Relaxed crystal structures

Ni2Os(CN)6 (P-31m), relaxed in r2SCAN:
{"group": "P-31m", "cell": {"a": 5.729, "c": 6.847}, "sites": [["Ni", "2c", "1/3", "2/3", 0], ["Os", "1b", 0, 0, 0.5], ["C", "6k", 0.2633, 0, 0.3081], ["N", "6k", 0.3848, 0, 0.1699]]}

Zn2Os(CN)6 (P-31m), relaxed in r2SCAN:
{"group": "P-31m", "cell": {"a": 5.888, "c": 6.758}, "sites": [["Zn", "2c", "1/3", "2/3", 0], ["Os", "1b", 0, 0, 0.5], ["C", "6k", 0.2613, 0, 0.3106], ["N", "6k", 0.3914, 0, 0.1789]]}

Ni2Os(CN)6 (P-31m), relaxed in PBEsol:
{"group": "P-31m", "cell": {"a": 5.617, "c": 6.865}, "sites": [["Ni", "2c", "1/3", "2/3", 0], ["Os", "1b", 0, 0, 0.5], ["C", "6k", 0.2637, 0, 0.3065], ["N", "6k", 0.3848, 0, 0.1653]]}

Cd2Os(CN)6 (R-3), relaxed in r2SCAN:
{"group": "R-3", "cell": {"a": 6.752, "c": 21.25}, "sites": [["Cd", "6c", 0, 0, 0.178], ["Os", "3a", 0, 0, 0], ["C", "18f", 0.7968, 0.7542, 0.0611], ["N", "18f", 0.7074, 0.6428, 0.1057]]}

Be2Os(CN)6 (P-31m), relaxed in r2SCAN:
{"group": "P-31m", "cell": {"a": 5.399, "c": 6.892}, "sites": [["Be", "2c", "1/3", "2/3", 0], ["Os", "1b", 0, 0, 0.5], ["C", "6k", 0.2724, 0, 0.3039], ["N", "6k", 0.3883, 0, 0.16]]}

MnOs(CN)2 (R-3m), relaxed in r2SCAN:
{"group": "R-3m", "cell": {"a": 2.991, "c": 26.219}, "sites": [["Mn", "3b", 0, 0, 0.5], ["Os", "3a", 0, 0, 0], ["C", "6c", 0, 0, 0.073], ["N", "6c", 0, 0, 0.1194]]}

Fe2Os(CN)6 (P-31m), relaxed in r2SCAN:
{"group": "P-31m", "cell": {"a": 5.903, "c": 6.786}, "sites": [["Fe", "2c", "1/3", "2/3", 0], ["Os", "1b", 0, 0, 0.5], ["C", "6k", 0.2608, 0, 0.3113], ["N", "6k", 0.3892, 0, 0.1789]]}

Fe2Os(CN)6 (P-31m), no spin, relaxed in r2SCAN:
{"group": "P-31m", "cell": {"a": 5.485, "c": 6.947}, "sites": [["Fe", "2c", "1/3", "2/3", 0], ["Os", "1b", 0, 0, 0.5], ["C", "6k", 0.269, 0, 0.306], ["N", "6k", 0.3792, 0, 0.1605]]}

Pb2Os(CN)4 (I4/mmm), relaxed in r2SCAN:
{"group": "I4/mmm", "cell": {"a": 7.552, "c": 8.622}, "sites": [["Pb", "4e", 0, 0, 0.3183], ["Os", "2a", 0, 0, 0], ["C", "8h", 0.1878, 0.1878, 0], ["N", "8h", 0.298, 0.298, 0]]}
